Relaxed structures from a DFT study of the aqueous cleavage of the Sc-N bond of Sc(OH)2(H2O)-NHSc(OH)2(H2O) (a cluster model of ScN) by water; 3 further explicit waters, hydrolysis

They can include metastable forms and fragments. Learned potentials proposed many of the starting structures.

The reactants' complex (17 H, 1 N, 10 O and 2 Sc atoms, singlet), relaxed in B3LYP-D4 in a continuum of water:
30
pbc="F F F"
O -0.78 2.17 1.882
Sc 0.996 1.769 0.962
O 1.435 0.251 2.243
O 1.813 3.577 1.01
N 0.016 1.104 -0.879
Sc -0.105 -1.087 -1.137
O -2.35 -0.855 -0.814
O -0.42 -1.219 -3.082
O 1.911 -1.22 -1.069
O -2.407 0.136 1.666
O -0.208 -1.424 1.088
O 2.848 1.017 -0.145
O -0.472 -3.335 -1.011
H -1.24 3.001 1.698
H 2.347 -0.066 2.313
H 3.147 1.577 -0.878
H -1.027 -3.757 -1.686
H -0.921 1.508 -0.955
H -2.555 -0.427 0.059
H -1.226 -1.509 -3.531
H -3.111 0.17 2.328
H 2.423 -1.692 -1.74
H -1.834 0.966 1.787
H -2.815 -0.337 -1.489
H 0.498 -0.886 1.573
H -1.046 -1.079 1.469
H 0.532 1.46 -1.689
H 2.589 0.125 -0.559
H 2.724 3.765 0.746
H -0.76 -3.702 -0.16

The products' complex (17 H, 1 N, 10 O and 2 Sc atoms, singlet), relaxed in B3LYP-D4 in a continuum of water:
30
pbc="F F F"
O -0.478 -0.609 -2.2
Sc 0.875 -1.463 -0.973
O 2.597 -2.175 -1.619
O 1.677 0.509 -0.539
N -0.104 -3.513 -1.435
Sc -1.149 2.019 0.756
O -2.15 0.633 -0.668
O -2.722 3.159 1.032
O 0.146 2.733 2.15
O 0.006 2.522 -0.821
O 2.286 1.164 2.002
O 0.285 -1.69 0.944
O -1.092 0.195 1.956
H -0.878 -1.056 -2.958
H 2.794 -3.086 -1.872
H 0.098 -2.55 1.344
H -0.547 -0.595 1.57
H 0.336 -4.285 -0.926
H -1.537 0.125 -1.308
H -3.425 3.264 0.375
H -0.049 -3.755 -2.428
H 0.384 3.671 2.111
H 3.086 1.702 2.096
H -0.394 2.512 -1.703
H 1.999 0.692 0.386
H 1.519 1.806 2.11
H -1.097 -3.53 -1.187
H -2.77 -0.019 -0.308
H 1.074 1.292 -0.748
H -0.77 0.325 2.861

A reactant or product on its own (5 H, 4 O and 1 Sc atoms, singlet), relaxed in B3LYP-D4 in a continuum of water:
10
pbc="F F F"
O 0.889 1.374 1.295
Sc 0.067 0.288 -0.102
O 1.205 0.059 -1.668
O -1.711 0.931 -0.591
O -0.113 -1.709 0.749
H 0.503 2.112 1.786
H 2.143 0.272 -1.773
H -2.088 1.002 -1.479
H -0.328 -2.473 0.187
H -0.566 -1.855 1.596
